Relaxed surfaces of MgAl2Se4 (Pm)

Miller indices refer to the conventional cell with roughly a = 7.0 Å, b = 4.0 Å, c = 6.5 Å, beta = 90.0°. A slab's termination, or an adsorbate's site, needn't be the most stable one. Unless it was free, the lattice is the bulk crystal's, which may come from another functional.

A (010) slab (16 Al, 8 Mg and 32 Se atoms), relaxed in r2SCAN+rVV10 with the first 22 atoms held:
56
Lattice="6.4703 0 0 -0.1155 14.1203 0 0 0 29.7564" pbc="T T F"
Al -0.027 3.421 12.949
Se 2.289 3.387 12.949
Al 2.897 5.61 12.949
Se 5.395 5.653 12.949
Se 2.231 10.447 12.949
Al -0.085 10.481 12.949
Al 2.84 12.67 12.949
Se 5.338 12.713 12.949
Mg 6.38 0.017 14.878
Se 5.411 2.373 14.878
Se 2.411 7.002 14.878
Mg 6.322 7.077 14.878
Se 5.353 9.434 14.878
Se 2.353 14.062 14.878
Al -0.027 3.421 16.808
Se 2.289 3.387 16.808
Al 2.897 5.61 16.808
Se 5.395 5.653 16.808
Se 2.231 10.447 16.808
Al -0.085 10.481 16.808
Al 2.84 12.67 16.808
Se 5.338 12.713 16.808
Se 2.56 6.57 6.899
Mg 0.278 7.322 7.251
Se 5.225 9.208 7.251
Se 2.065 10.48 8.576
Al 2.938 5.524 8.889
Se 5.498 5.548 8.923
Al 6.2 10.425 8.925
Se 5.25 12.708 8.852
Se 2.365 3.199 8.95
Al 0.258 3.643 9.612
Al 3.079 12.195 9.612
Mg 6.203 13.963 10.839
Se 2.383 6.835 10.928
Mg 6.266 7.076 10.907
Se 5.431 2.301 11.041
Se 2.327 13.987 10.999
Se 5.377 9.453 11.052
Se 5.435 2.393 18.704
Se 5.374 9.361 18.716
Mg 6.324 0.015 18.849
Se 2.384 6.927 18.757
Se 2.325 13.895 18.829
Mg 6.261 6.903 18.917
Al 3.137 5.135 20.144
Al 0.2 10.703 20.145
Al 6.258 3.365 20.831
Se 2.308 10.259 20.806
Se 5.44 12.608 20.833
Se 5.307 5.648 20.905
Al 2.88 12.584 20.867
Se 2.123 3.42 21.18
Mg 0.336 0.262 22.506
Se 5.283 2.148 22.506
Se 2.502 13.63 22.857

A (111) slab (8 Al, 4 Mg and 16 Se atoms), relaxed in r2SCAN+rVV10 with the first 11 atoms held:
28
Lattice="7.5338 0 0 1.9272 7.812 0 0 0 25.5968" pbc="T T F"
Se 1.669 1.798 10.626
Se 2.621 5.933 10.727
Se 6.485 6.825 11.213
Se 5.651 2.962 11.319
Al 5.08 0.888 12.446
Mg 1.476 2.172 13.162
Al 2.519 5.944 13.151
Se 7.226 0.379 13.621
Se 8.178 4.514 13.722
Se 4.508 5.406 14.208
Se 3.674 1.543 14.314
Se 3.758 3.304 7.507
Mg 5.658 5.004 7.679
Se 4.649 7.382 7.766
Al 4.522 1.127 7.851
Se 6.668 0.49 8.119
Se 7.866 4.344 8.339
Al 7.122 2.441 9.403
Mg 3.433 3.59 10.05
Al 4.456 7.38 10.229
Al 5.22 7.342 15.565
Al 7.825 4.566 16.151
Mg 7.018 0.712 16.261
Al 3.884 4.676 16.471
Se 7.183 6.789 16.832
Se 5.947 3.266 16.851
Se 2.059 3.441 17.222
Se 3.545 7.097 17.216

A (10-1) slab (6 Al, 3 Mg and 12 Se atoms), relaxed in r2SCAN+rVV10 with the first 7 atoms held:
21
Lattice="3.8591 0 0 0 9.5376 0 0 0 27.0151" pbc="T T F"
Se 0 7.921 11.95
Se 0 4.143 12.493
Al 1.93 2.673 12.552
Al 1.93 8.624 13.245
Se 1.93 1.141 14.29
Mg 0 5.235 14.794
Se 1.93 6.913 15.066
Se 0 2.941 7.026
Se 0 8.416 7.708
Al 1.93 3.412 8.291
Al 1.93 7.092 8.279
Se 1.93 5.353 9.671
Mg 0 0.148 10.08
Se 1.93 1.759 10.251
Se 0 3.762 16.868
Se 0 9.305 17.122
Al 1.93 7.896 17.376
Al 1.93 4.372 18.307
Mg 0 1.718 18.724
Se 1.93 6.496 19.198
Se 1.93 2.682 19.975
